Relaxed structures: Fm-3m PrH2(111) on Fd-3m Ge(111)

7 cells of PrH2(111) on 7 of Ge(111), with [1-32] along [2-31]; the film is strained by +2.1% and +2.1% in the plane and −0.6% along its normal. The learned potential PET-MAD placed the film on the substrate, for up to three pairs of terminations. DFT then relaxed up to 6 Å on each side of the interface, with the rest of the substrate held and the rest of the film rigid, and the same atoms of each slab alone.

The interface (98 Ge, 63 H and 28 Pr atoms), relaxed in r2SCAN+rVV10:
189
Lattice="-2.0004 10.3944 0 -8.0016 -6.9296 0 0 0 50.4" pbc="T T F"
H -7.991 -2.309 7.596
H -3.99 -2.309 7.596
H -5.991 1.156 7.596
H -1.99 1.156 7.596
H -7.991 4.621 7.596
H -3.99 4.621 7.596
H -1.99 8.085 7.596
Ge -7.993 -2.308 9.138
Ge -3.992 -2.308 9.138
Ge -5.992 1.157 9.138
Ge -1.992 1.157 9.138
Ge -7.993 4.622 9.138
Ge -3.992 4.622 9.138
Ge -1.992 8.086 9.138
Ge -7.994 -4.618 9.917
Ge -5.993 -1.153 9.917
Ge -1.992 -1.153 9.917
Ge -7.994 2.312 9.917
Ge -3.993 2.312 9.917
Ge -5.993 5.776 9.917
Ge -1.992 5.776 9.917
Ge -7.994 -4.619 12.362
Ge -5.994 -1.154 12.362
Ge -1.993 -1.154 12.362
Ge -7.994 2.31 12.362
Ge -3.993 2.31 12.362
Ge -5.994 5.775 12.362
Ge -1.993 5.775 12.362
Ge -5.994 -3.464 13.184
Ge -7.995 0 13.184
Ge -3.994 0 13.184
Ge -9.995 3.465 13.184
Ge -5.994 3.465 13.184
Ge -1.994 3.465 13.184
Ge -3.994 6.93 13.184
Ge -6.001 -3.465 15.633
Ge -8.002 0 15.633
Ge -4.001 0 15.633
Ge 0 0 15.633
Ge -6.001 3.465 15.633
Ge -2 3.465 15.633
Ge -4.001 6.93 15.633
Ge -8.002 -2.31 16.45
Ge -4.001 -2.31 16.45
Ge -6.001 1.155 16.45
Ge -2 1.155 16.45
Ge -8.002 4.62 16.45
Ge -4.001 4.62 16.45
Ge -2 8.084 16.45
Ge -8.002 -2.31 18.9
Ge -4.001 -2.31 18.9
Ge -6.001 1.155 18.9
Ge -2 1.155 18.9
Ge -8.002 4.62 18.9
Ge -4.001 4.62 18.9
Ge -2 8.084 18.9
Ge -8.002 -4.62 19.716
Ge -6.001 -1.155 19.716
Ge -2 -1.155 19.716
Ge -8.002 2.31 19.716
Ge -4.001 2.31 19.716
Ge -6.001 5.775 19.716
Ge -2 5.775 19.716
Ge -8.002 -4.62 22.166
Ge -6.001 -1.155 22.166
Ge -2 -1.155 22.166
Ge -8.002 2.31 22.166
Ge -4.001 2.31 22.166
Ge -6.001 5.775 22.166
Ge -2 5.775 22.166
Ge -6.001 -3.465 22.983
Ge -8.002 0 22.983
Ge -4.001 0 22.983
Ge 0 0 22.983
Ge -6.001 3.465 22.983
Ge -2 3.465 22.983
Ge -4.001 6.93 22.983
Ge -6.002 -3.428 25.445
Ge -8.021 0.031 25.443
Ge -3.976 -0.014 25.447
Ge -6.022 3.442 25.442
Ge -9.966 3.469 25.446
Ge -2.009 3.465 25.426
Ge -4.018 6.92 25.458
Ge -8.032 -2.279 26.217
Ge -1.958 1.157 26.225
Ge -4.023 4.582 26.232
Ge -3.998 -2.309 26.321
Ge -5.98 1.119 26.252
Ge -7.98 4.67 26.264
Ge -2.032 8.094 26.287
Ge -8.128 -2.268 28.662
Ge -5.986 1.091 28.707
Ge -1.904 1.211 28.677
Ge -3.999 4.499 28.682
Ge -7.957 4.689 28.726
Ge -4.008 -2.3 28.822
Ge -2.027 8.127 28.764
Ge -7.94 2.357 29.514
Ge -3.932 2.141 29.637
Ge -2.162 5.789 29.63
Ge -7.928 -4.488 29.655
Ge -6.152 -1.24 29.656
Ge -2.011 -1.019 29.687
Ge -5.863 5.729 29.69
H -2.098 3.385 31.93
Pr -5.644 -4.246 32.141
Pr -8.563 -1.818 32.114
Pr -1.334 1.204 32.102
H -5.824 1.97 32.106
Pr -4.381 3.8 32.129
H -9.041 4.292 32.072
Pr -3.769 7.558 32.139
Pr -4.89 -0.15 32.174
H -1.466 7.261 32.206
Pr -8.13 2.183 32.42
H -4.094 -2.409 32.723
H -7.924 -3.991 33.006
H -6.336 -2.131 33.015
H -7.141 0.075 33.001
H -3.553 1.717 33.002
H -6.745 4.084 32.988
H -2.812 5.46 32.985
H -2.429 9.39 32.989
H -2.717 -0.577 33.088
H -5.206 5.903 33.21
H -5.551 -4.239 34.532
H -8.668 -1.744 34.541
H -4.961 -0.245 34.549
H -1.235 1.242 34.537
H -4.36 3.688 34.55
H -3.759 7.667 34.527
H -8.073 2.23 34.809
Pr -4.088 -2.421 35.307
Pr -7.814 -3.905 35.39
Pr -7.22 0.062 35.425
Pr -3.533 1.563 35.386
Pr -6.649 4.052 35.407
Pr -2.934 5.528 35.379
Pr -2.392 9.489 35.413
H -6.335 -2.097 36.126
H -2.694 -0.612 36.129
H -5.793 1.896 36.139
H -2.095 3.376 36.118
H -8.948 4.373 36.137
H -5.223 5.888 36.141
H -1.522 7.334 36.127
H -7.793 -3.883 37.717
H -4.078 -2.398 37.717
H -7.221 0.077 37.717
H -3.506 1.562 37.717
H -6.65 4.037 37.717
H -2.934 5.522 37.717
H -2.363 9.481 37.717
Pr -6.365 -2.068 38.545
Pr -2.65 -0.584 38.545
Pr -5.793 1.891 38.545
Pr -2.079 3.376 38.545
Pr -8.937 4.366 38.545
Pr -5.222 5.851 38.545
Pr -1.507 7.336 38.545
H -5.509 -4.213 39.384
H -8.652 -1.738 39.384
H -4.937 -0.253 39.384
H -1.222 1.232 39.384
H -8.081 2.222 39.384
H -4.366 3.707 39.384
H -3.794 7.666 39.384
H -6.362 -2.075 41.011
H -2.647 -0.59 41.011
H -5.79 1.885 41.011
H -2.075 3.37 41.011
H -8.934 4.36 41.011
H -5.219 5.845 41.011
H -1.504 7.33 41.011
Pr -5.504 -4.213 41.73
Pr -8.647 -1.738 41.73
Pr -4.932 -0.254 41.73
Pr -1.217 1.231 41.73
Pr -8.076 2.221 41.73
Pr -4.361 3.706 41.73
Pr -3.789 7.666 41.73
H -7.791 -3.885 42.616
H -4.076 -2.4 42.616
H -7.22 0.074 42.616
H -3.505 1.559 42.616
H -6.648 4.034 42.616
H -2.933 5.519 42.616
H -2.362 9.479 42.616

The strained slab of Fm-3m PrH2(111) alone (56 H and 28 Pr atoms), relaxed in r2SCAN+rVV10:
84
Lattice="-2.0004 10.3944 0 -8.0016 -6.9296 0 0 0 25.6" pbc="T T F"
H -6.378 -2.065 7.246
H -2.663 -0.58 7.246
H -5.806 1.895 7.246
H -2.091 3.38 7.246
H -8.95 4.37 7.246
H -5.235 5.855 7.246
H -1.52 7.34 7.246
Pr -5.522 -4.208 8.162
Pr -8.665 -1.734 8.162
Pr -4.95 -0.249 8.162
Pr -1.236 1.236 8.162
Pr -8.094 2.226 8.162
Pr -4.379 3.711 8.162
Pr -3.807 7.671 8.162
H -7.807 -3.879 8.798
H -4.092 -2.394 8.798
H -7.235 0.081 8.798
H -3.52 1.566 8.798
H -6.664 4.041 8.798
H -2.949 5.526 8.798
H -2.377 9.485 8.798
H -5.515 -4.207 10.457
H -8.659 -1.732 10.457
H -4.944 -0.247 10.457
H -1.229 1.237 10.457
H -8.087 2.227 10.457
H -4.372 3.712 10.457
H -3.801 7.672 10.457
Pr -7.801 -3.875 11.228
Pr -4.086 -2.39 11.228
Pr -7.23 0.085 11.228
Pr -3.515 1.57 11.228
Pr -6.658 4.044 11.228
Pr -2.943 5.529 11.228
Pr -2.372 9.489 11.228
H -6.373 -2.057 12.037
H -2.658 -0.572 12.037
H -5.802 1.903 12.037
H -2.087 3.388 12.037
H -8.945 4.378 12.037
H -5.23 5.862 12.037
H -1.515 7.347 12.037
H -7.801 -3.883 13.605
H -4.086 -2.399 13.605
H -7.229 0.076 13.605
H -3.515 1.561 13.605
H -6.658 4.036 13.605
H -2.943 5.521 13.605
H -2.371 9.481 13.605
Pr -6.373 -2.069 14.433
Pr -2.658 -0.584 14.433
Pr -5.802 1.891 14.433
Pr -2.087 3.376 14.433
Pr -8.945 4.366 14.433
Pr -5.23 5.851 14.433
Pr -1.515 7.335 14.433
H -5.517 -4.213 15.272
H -8.661 -1.739 15.272
H -4.946 -0.254 15.272
H -1.231 1.231 15.272
H -8.089 2.221 15.272
H -4.374 3.706 15.272
H -3.803 7.666 15.272
H -6.37 -2.075 16.899
H -2.655 -0.59 16.899
H -5.799 1.885 16.899
H -2.084 3.369 16.899
H -8.942 4.359 16.899
H -5.227 5.844 16.899
H -1.512 7.329 16.899
Pr -5.512 -4.214 17.617
Pr -8.656 -1.739 17.617
Pr -4.941 -0.254 17.617
Pr -1.226 1.231 17.617
Pr -8.084 2.221 17.617
Pr -4.369 3.706 17.617
Pr -3.798 7.665 17.617
H -7.8 -3.886 18.504
H -4.085 -2.401 18.504
H -7.228 0.074 18.504
H -3.513 1.559 18.504
H -6.657 4.034 18.504
H -2.942 5.518 18.504
H -2.37 9.478 18.504
